Relaxed crystal structures

Cu2(AsO4)Cl (P21/m), relaxed in r2SCAN:
{"group": "P2_1/m", "cell": {"a": 5.264, "b": 6.693, "c": 6.391, "beta": 93.35}, "sites": [["Cu", "2a", 0, 0, 0], ["Cu", "2e", 0.3848, 0.25, 0.242], ["As", "2e", 0.5365, 0.25, 0.7575], ["O", "2e", 0.3118, 0.25, 0.9404], ["O", "2e", 0.3646, 0.25, 0.5329], ["O", "4f", 0.2701, 0.5451, 0.2134], ["Cl", "2e", 0.849, 0.25, 0.226]]}

CrAsO3 (Pnma), relaxed in r2SCAN:
{"group": "Pnma", "cell": {"a": 5.756, "b": 7.435, "c": 4.916}, "sites": [["Cr", "4b", 0, 0, 0.5], ["As", "4c", 0.0006, 0.25, 0.9774], ["O", "4c", 0.0477, 0.25, 0.3444], ["O", "8d", 0.1848, 0.065, 0.8513]]}

CrVAsO6 (P312), relaxed in r2SCAN:
{"group": "P312", "cell": {"a": 4.836, "c": 4.278}, "sites": [["Cr", "1a", 0, 0, 0], ["V", "1d", "1/3", "2/3", 0.5], ["As", "1f", "2/3", "1/3", 0.5], ["O", "6l", 0.3532, 0.0117, 0.2642]]}

VAsO4 (I41md), relaxed in r2SCAN:
{"group": "I4_1md", "cell": {"a": 6.281, "c": 5.937}, "sites": [["V", "4a", 0, 0, 0], ["As", "4a", 0, 0, 0.5172], ["O", "8b", 0, 0.3066, 0.9925], ["O", "8b", 0, 0.3078, 0.5247]]}

CrVAsO6 (P42nm), relaxed in r2SCAN:
{"group": "P4_2nm", "cell": {"a": 4.442, "c": 8.706}, "sites": [["As", "2a", 0, 0, 0], ["Cr", "2a", 0, 0, 0.3362], ["V", "2a", 0, 0, 0.666], ["O", "4c", 0.2924, 0.2924, 0.0016], ["O", "4c", 0.3112, 0.3112, 0.3382], ["O", "4c", 0.3059, 0.3059, 0.658]]}

Cr2AsO6 (C2/m), relaxed in r2SCAN:
{"group": "C2/m", "cell": {"a": 8.532, "b": 6.26, "c": 6.862, "beta": 111.75}, "sites": [["As", "2a", 0, 0, 0], ["As", "2c", 0, 0, 0.5], ["Cr", "4i", 0.3325, 0, 0.3272], ["Cr", "4i", 0.338, 0, 0.838], ["O", "4i", 0.0952, 0, 0.793], ["O", "4i", 0.4351, 0, 0.133], ["O", "4i", 0.7774, 0, 0.4668], ["O", "4h", 0, 0.2953, 0.5], ["O", "8j", 0.1583, 0.1896, 0.1533]]}

RuVAsO6 (P42nm), relaxed in r2SCAN:
{"group": "P4_2nm", "cell": {"a": 4.556, "c": 8.551}, "sites": [["As", "2a", 0, 0, 0], ["Ru", "2a", 0, 0, 0.3428], ["V", "2a", 0, 0, 0.6528], ["O", "4c", 0.2821, 0.2821, 0.0091], ["O", "4c", 0.3131, 0.3131, 0.3389], ["O", "4c", 0.3066, 0.3066, 0.6583]]}
